Relaxed surfaces of MnNaO2 (C2/m)

Miller indices refer to the conventional cell with roughly a = 5.7 Å, b = 2.9 Å, c = 5.8 Å, beta = 113.2°. A slab's termination, or an adsorbate's site, needn't be the most stable one. Unless it was free, the lattice is the bulk crystal's, which may come from another functional.

A (10-1) slab with H added as an adsorbate (1 H, 8 Mn, 8 Na and 16 O atoms, net moment 0.1 μB), relaxed in r2SCAN+U with the first 8 atoms held:
33
Lattice="5.7348 0 0 2.853 6.2981 0 0 0 21.9908" pbc="T T F"
Na 4.281 4.673 6.101
Na 7.148 4.673 6.101
O 2.857 0.238 6.2
O 5.725 0.238 6.203
Mn 1.418 1.534 6.248
Mn 4.285 1.534 6.248
O 2.851 2.811 6.195
O 5.718 2.81 6.194
Mn 2.857 0 8.537
O 1.426 1.312 8.528
O 4.293 1.294 8.54
O 4.292 5.004 8.522
Na 2.877 3.156 8.562
Na 5.709 3.154 8.565
O 7.161 4.989 8.573
Mn 2.862 6.297 8.55
Mn 7.167 4.794 10.783
Na 1.458 1.639 10.935
Na 4.298 1.59 10.938
O 2.901 6.113 10.934
O 5.688 6.1 10.925
O 2.902 3.461 11.022
O 5.714 3.456 11.006
Mn 4.295 4.793 10.993
Mn 5.742 3.19 13.191
Na 2.872 0.081 13.349
Na 0.078 0.151 13.33
O 4.274 1.863 13.313
O 1.537 1.957 13.31
Mn 2.96 3.186 13.272
O 4.288 4.548 13.323
O 7.289 4.609 13.842
H 7.295 4.556 14.806

A (10-1) slab with H added as an adsorbate (1 H, 8 Mn, 8 Na and 16 O atoms, net moment 1 μB), relaxed in r2SCAN+U with the first 8 atoms held:
33
Lattice="5.7348 0 0 2.853 6.2981 0 0 0 21.9908" pbc="T T F"
Na 4.281 4.673 6.101
Na 7.148 4.673 6.101
O 2.857 0.238 6.2
O 5.725 0.238 6.203
Mn 1.418 1.534 6.248
Mn 4.285 1.534 6.248
O 2.851 2.811 6.195
O 5.718 2.81 6.194
O 1.43 1.3 8.542
O 4.293 1.302 8.537
O 4.295 4.997 8.541
O 7.161 4.998 8.543
Mn 2.856 6.289 8.536
Mn 5.722 6.286 8.529
Na 2.857 3.169 8.552
Na 5.73 3.168 8.557
Na 1.446 1.617 10.936
Na 4.288 1.609 10.875
O 2.846 6.094 10.914
O 2.871 3.468 10.967
O 5.724 3.469 10.958
Mn 4.283 4.789 10.973
Mn 7.163 4.789 10.979
O 5.722 6.075 10.954
Mn 5.786 3.293 13.187
O 1.527 1.923 13.288
Mn 2.808 3.313 13.29
O 4.213 4.562 13.273
O 7.271 4.688 13.267
Na 2.824 0.019 13.378
Na 0.075 0.134 13.36
O 4.195 1.837 13.736
H 4.22 1.85 14.7

A (10-1) slab with H added as an adsorbate (1 H, 8 Mn, 8 Na and 16 O atoms), relaxed in r2SCAN+U with the first 8 atoms held:
33
Lattice="5.7348 0 0 2.853 6.2981 0 0 0 21.9908" pbc="T T F"
Na 4.281 4.673 6.101
Na 7.148 4.673 6.101
O 2.857 0.238 6.2
O 5.725 0.238 6.203
Mn 1.418 1.534 6.248
Mn 4.285 1.534 6.248
O 2.851 2.811 6.195
O 5.718 2.81 6.194
O 1.423 1.306 8.526
O 4.289 1.296 8.529
O 4.29 4.992 8.55
Mn 5.712 6.291 8.539
Na 2.86 3.163 8.557
Na 5.719 3.163 8.563
O 7.156 4.993 8.562
Mn 2.854 6.291 8.55
Na 4.286 1.591 10.863
Na 1.433 1.654 10.907
Mn 4.282 4.797 10.937
Mn 7.153 4.8 10.917
O 2.901 6.132 10.923
O 5.659 6.12 10.937
O 2.917 3.437 11.029
O 5.665 3.436 11.013
Mn 2.812 3.34 13.242
Mn 5.785 3.328 13.201
Na 0.076 0.134 13.293
Na 2.816 0.055 13.313
O 1.489 1.988 13.323
O 7.224 4.666 13.333
O 4.249 4.559 13.37
O 4.246 1.872 13.634
H 4.213 1.86 14.599

A (10-1) slab with H added as an adsorbate (1 H, 8 Mn, 8 Na and 16 O atoms, net moment 1 μB), relaxed in r2SCAN+U with the first 8 atoms held:
33
Lattice="5.7348 0 0 2.853 6.2981 0 0 0 21.9908" pbc="T T F"
Na 4.281 4.673 6.101
Na 7.148 4.673 6.101
O 2.857 0.238 6.2
O 5.725 0.238 6.203
Mn 1.418 1.534 6.248
Mn 4.285 1.534 6.248
O 2.851 2.811 6.195
O 5.718 2.81 6.194
O 1.425 1.304 8.546
O 4.289 1.292 8.546
O 4.289 5.006 8.512
Mn 5.709 6.292 8.532
Na 2.871 3.155 8.56
Na 5.71 3.152 8.562
O 7.159 4.987 8.579
Mn 2.859 6.293 8.551
Mn 7.157 4.779 10.813
O 5.75 3.476 10.94
O 2.835 6.074 10.931
O 5.728 6.051 10.934
Na 1.46 1.602 10.985
Na 4.284 1.606 10.975
O 2.841 3.494 10.959
Mn 4.28 4.782 11.03
Mn 5.787 3.207 13.181
O 4.274 4.592 13.218
O 1.587 1.934 13.332
O 4.267 1.855 13.313
Na 2.9 0.066 13.45
Na 0.079 0.169 13.447
Mn 2.974 3.181 13.365
O 7.359 4.624 14.046
H 7.313 4.513 15.003

A (10-1) slab (8 Mn, 8 Na and 16 O atoms), relaxed in r2SCAN+U with the first 8 atoms held:
32
Lattice="5.7348 0 0 2.853 6.2981 0 0 0 21.9908" pbc="T T F"
Na 4.281 4.673 6.101
Na 7.148 4.673 6.101
O 2.857 0.238 6.2
O 5.725 0.238 6.203
Mn 1.418 1.534 6.248
Mn 4.285 1.534 6.248
O 2.851 2.811 6.195
O 5.718 2.81 6.194
O 1.424 1.299 8.541
O 4.291 1.299 8.541
O 4.291 4.998 8.547
O 7.158 4.998 8.549
Mn 2.851 6.289 8.537
Mn 5.719 6.29 8.538
Na 2.857 3.163 8.557
Na 5.724 3.163 8.557
Na 1.427 1.611 10.931
Na 4.295 1.611 10.931
O 2.86 3.476 10.946
O 5.727 3.476 10.946
Mn 4.286 4.783 10.95
O 2.846 6.075 10.938
O 5.714 6.075 10.939
Mn 7.153 4.783 10.951
Mn 2.866 3.239 13.241
Mn 5.734 3.239 13.24
O 1.434 1.963 13.295
O 4.301 1.963 13.295
O 4.295 4.535 13.288
O 7.163 4.535 13.288
Na 2.869 0.101 13.388
Na 5.737 0.101 13.386
